Relaxed crystal structures

Mg4Si (I4/mmm), relaxed in r2SCAN:
{"group": "I4/mmm", "cell": {"a": 8.69, "c": 2.986}, "sites": [["Mg", "8i", 0.2733, 0, 0], ["Si", "2b", 0, 0, 0.5]]}

Mg4Si (P4/nmm), relaxed in r2SCAN:
{"group": "P4/nmm", "origin": 1, "cell": {"a": 4.424, "c": 11.246}, "sites": [["Mg", "2a", 0, 0, 0], ["Si", "2c", 0, 0.5, 0.1427], ["Mg", "4f", 0, 0, 0.2878], ["Mg", "2c", 0, 0.5, 0.5065]]}

Mg4Si (I4/m), relaxed in r2SCAN:
{"group": "I4/m", "cell": {"a": 6.941, "c": 4.178}, "sites": [["Si", "2a", 0, 0, 0], ["Mg", "8h", 0.208, 0.3999, 0]]}

Mg4Si (P4/nmm), relaxed in r2SCAN:
{"group": "P4/nmm", "origin": 1, "cell": {"a": 4.475, "c": 87.278}, "sites": [["Mg", "2a", 0, 0, 0], ["Mg", "4f", 0, 0, 0.0363], ["Mg", "4f", 0, 0, 0.0727], ["Mg", "4f", 0, 0, 0.109], ["Mg", "4f", 0, 0, 0.1453], ["Mg", "4f", 0, 0, 0.1816], ["Mg", "4f", 0, 0, 0.218], ["Mg", "4f", 0, 0, 0.2542], ["Mg", "4f", 0, 0, 0.2911], ["Si", "2c", 0, 0.5, 0.0182], ["Si", "2c", 0, 0.5, 0.9455], ["Si", "2c", 0, 0.5, 0.0908], ["Si", "2c", 0, 0.5, 0.8728], ["Si", "2c", 0, 0.5, 0.1635], ["Si", "2c", 0, 0.5, 0.8002], ["Si", "2c", 0, 0.5, 0.2362], ["Si", "2c", 0, 0.5, 0.7275], ["Mg", "2c", 0, 0.5, 0.3173], ["Mg", "2c", 0, 0.5, 0.6819], ["Mg", "4f", 0, 0, 0.3438], ["Mg", "2c", 0, 0.5, 0.3701], ["Mg", "2c", 0, 0.5, 0.6302], ["Mg", "4f", 0, 0, 0.396], ["Mg", "2c", 0, 0.5, 0.4219], ["Mg", "2c", 0, 0.5, 0.5781], ["Mg", "4f", 0, 0, 0.448], ["Mg", "2c", 0, 0.5, 0.474], ["Mg", "2c", 0, 0.5, 0.526], ["Mg", "2b", 0, 0, 0.5]]}

Mg4Si (P-421c), relaxed in r2SCAN:
{"group": "P-42_1c", "cell": {"a": 5.694, "c": 6.671}, "sites": [["Si", "2a", 0, 0, 0], ["Mg", "8e", 0.3579, 0.2541, 0.1609]]}

Mg4Si (Pmmm), relaxed in r2SCAN:
{"group": "Pmmm", "cell": {"a": 6.312, "b": 4.482, "c": 19.553}, "sites": [["Mg", "2i", 0.2494, 0, 0], ["Si", "1e", 0, 0.5, 0], ["Mg", "4x", 0.25, 0.5, 0.1143], ["Si", "2s", 0.5, 0, 0.1161], ["Mg", "4w", 0.2517, 0, 0.2319], ["Si", "2r", 0, 0.5, 0.2276], ["Mg", "4x", 0.251, 0.5, 0.3405], ["Mg", "2q", 0, 0, 0.4207], ["Mg", "2s", 0.5, 0, 0.4123], ["Mg", "2l", 0.2489, 0.5, 0.5]]}

Mg4Si (R-3m), relaxed in r2SCAN:
{"group": "R-3m", "cell": {"a": 4.657, "c": 35.771}, "sites": [["Mg", "6c", 0, 0, 0.307], ["Si", "6c", 0, 0, 0.383], ["Mg", "6c", 0, 0, 0.0781], ["Mg", "6c", 0, 0, 0.4576], ["Mg", "6c", 0, 0, 0.1716]]}

Mg4Si (P4/mmm), relaxed in r2SCAN:
{"group": "P4/mmm", "cell": {"a": 4.381, "c": 16.135}, "sites": [["Si", "1a", 0, 0, 0], ["Mg", "4i", 0, 0.5, 0.1001], ["Si", "2h", 0.5, 0.5, 0.2167], ["Mg", "2g", 0, 0, 0.2284], ["Mg", "4i", 0, 0.5, 0.3562], ["Mg", "1b", 0, 0, 0.5], ["Mg", "1d", 0.5, 0.5, 0.5]]}

Mg4Si (P4/nmm), relaxed in r2SCAN:
{"group": "P4/nmm", "origin": 2, "cell": {"a": 4.465, "c": 43.884}, "sites": [["Mg", "2a", 0.75, 0.25, 0], ["Mg", "2b", 0.75, 0.25, 0.5], ["Mg", "2c", 0.25, 0.25, 0.0522], ["Mg", "2c", 0.25, 0.25, 0.1556], ["Mg", "2c", 0.25, 0.25, 0.8425], ["Mg", "2c", 0.25, 0.25, 0.9482], ["Mg", "4f", 0.75, 0.25, 0.1043], ["Mg", "4f", 0.75, 0.25, 0.2098], ["Mg", "4f", 0.75, 0.25, 0.2832], ["Mg", "4f", 0.75, 0.25, 0.3554], ["Mg", "4f", 0.75, 0.25, 0.4277], ["Si", "2c", 0.25, 0.25, 0.2468], ["Si", "2c", 0.25, 0.25, 0.3915], ["Si", "2c", 0.25, 0.25, 0.5362], ["Si", "2c", 0.25, 0.25, 0.6808]]}
